Relaxed crystal structures

NaIO3 (Pnma), relaxed in PBE:
{"group": "Pnma", "cell": {"a": 6.514, "b": 8.441, "c": 5.799}, "sites": [["Na", "4b", 0, 0, 0.5], ["I", "4c", 0.0177, 0.25, -0.0115], ["O", "4c", 0.0998, 0.25, 0.2904], ["O", "8d", 0.167, 0.0866, 0.8626]]}

AcOI (Pnma), relaxed in PBE:
{"group": "Pnma", "cell": {"a": 8.049, "b": 4.296, "c": 10.692}, "sites": [["Ac", "4c", 0.3298, 0.25, 0.0691], ["O", "4c", 0.115, 0.25, 0.4825], ["I", "4c", 0.0256, 0.25, 0.8231]]}

Ba(IO3)2 (R3), relaxed in PBE:
{"group": "R3", "cell": {"a": 6.434, "c": 17.223}, "sites": [["Ba", "3a", 0, 0, 0.276], ["I", "3a", 0, 0, 0.0002], ["I", "3a", 0, 0, 0.5098], ["O", "9b", -0.3101, 0.0926, -0.1084], ["O", "9b", -0.1546, 0.2176, 0.3796]]}
